Cr7Ni (Im-3m)

This crystal was derived from V7Ni (Im-3m; itself a constructed crystal) by replacing V by Ta, then replacing Ta by Cr.

How was it computed?
Our DFT code relaxed the cell in PBEsol, with our DFT code's soft PAW datasets, plane waves to 420 eV, Gaussian smearing of 0.1 eV. That geometry also served for AM05+SOC (VASP) and LDA (VASP). A copy was also relaxed with the machine-learned potential PET-OMat-S.

Computing times, on virtual CPUs of a shared AMD EPYC server
Method | k-points | One run
PBEsol (our DFT code) | 8×8×8 | 42 s on 1 CPU
AM05+SOC (VASP) | 8×8×8 | not given
LDA (VASP) | 8×8×8 | not given
r2SCAN (GPAW) | 8×8×8 | not given
TASK (VASP) | 8×8×8 | not given
RPA@PBEsol (VASP) | n/a | not given
PET-OMat-S | n/a | under 1 s on 1 CPU
PBEsol+DMFT (w2dynamics) | 14×14×14 | not given
One run is the wall time to compute the 8-atom cell from scratch, at fixed geometry with those k-points, plus any analysis of its bands, orbitals and charges, which differs between methods. The RPA's time for a cell covers about twenty starts of its program, on the primitive cell and several k-meshes, which count as one run. DMFT's k-points and times are for primitive cells, which can have fewer atoms, and one run covers its bands and all the iterations of its loop.

The density of states is a broadened average over interpolated bands, and can be 20% or more from the value at the Fermi level itself. The spins were started parallel, and another order may lie lower.

Where are the atoms?
The crystal is cubic, Im-3m (No. 229), with a = 5.638 Å. Its sites are Cr 6b (0, 0, 1/2), 8c (1/4, 1/4, 1/4); Ni 2a (0, 0, 0).

What is known of its stability?
At 0 K, PBEsol finds no imaginary vibration at the zone centre. In PBEsol it is unstable against its elements. The RPA's numerical error is about 5 meV per atom in a crystal with a clear gap and 15 in one without (40 in a magnetic metal), or at times three times that, so it doesn't resolve smaller differences. Its formation energies count from magnetic elements whose own energies can be 0.1 to 0.2 eV per atom off. In RPA@PBEsol (VASP), at the PBEsol geometry and so with some strain energy, this crystal's formation energy from the elements is 0.078 eV/atom.

What does the calculation predict?
Property | Method and value
Formation energy (eV/atom) | PET-OMat-S gives 0.094
Spin moment per atom (μB) | AM05+SOC gives 0.10, LDA gives 0.00
Volume per atom (Å³) | PET-OMat-S gives 11.48
Bulk modulus (GPa) | PET-OMat-S gives 214
Density of states at E_F (states/eV per atom) | AM05+SOC gives 1.10, LDA gives 1.12

The hybrid HSE06 in our DFT code has no result, as its electronic state failed the program's own checks. Dynamical mean-field theory (PBEsol+DMFT in w2dynamics; U = 4.5 eV and J = 0.7 eV on Cr d; U = 8.5 eV and J = 0.93 eV on Ni d) describes the paramagnet at 600 K. Such results depend on U and J. The paramagnet is a Fermi liquid. It has a mass enhancement of 1.3 and no large unscreened d moment.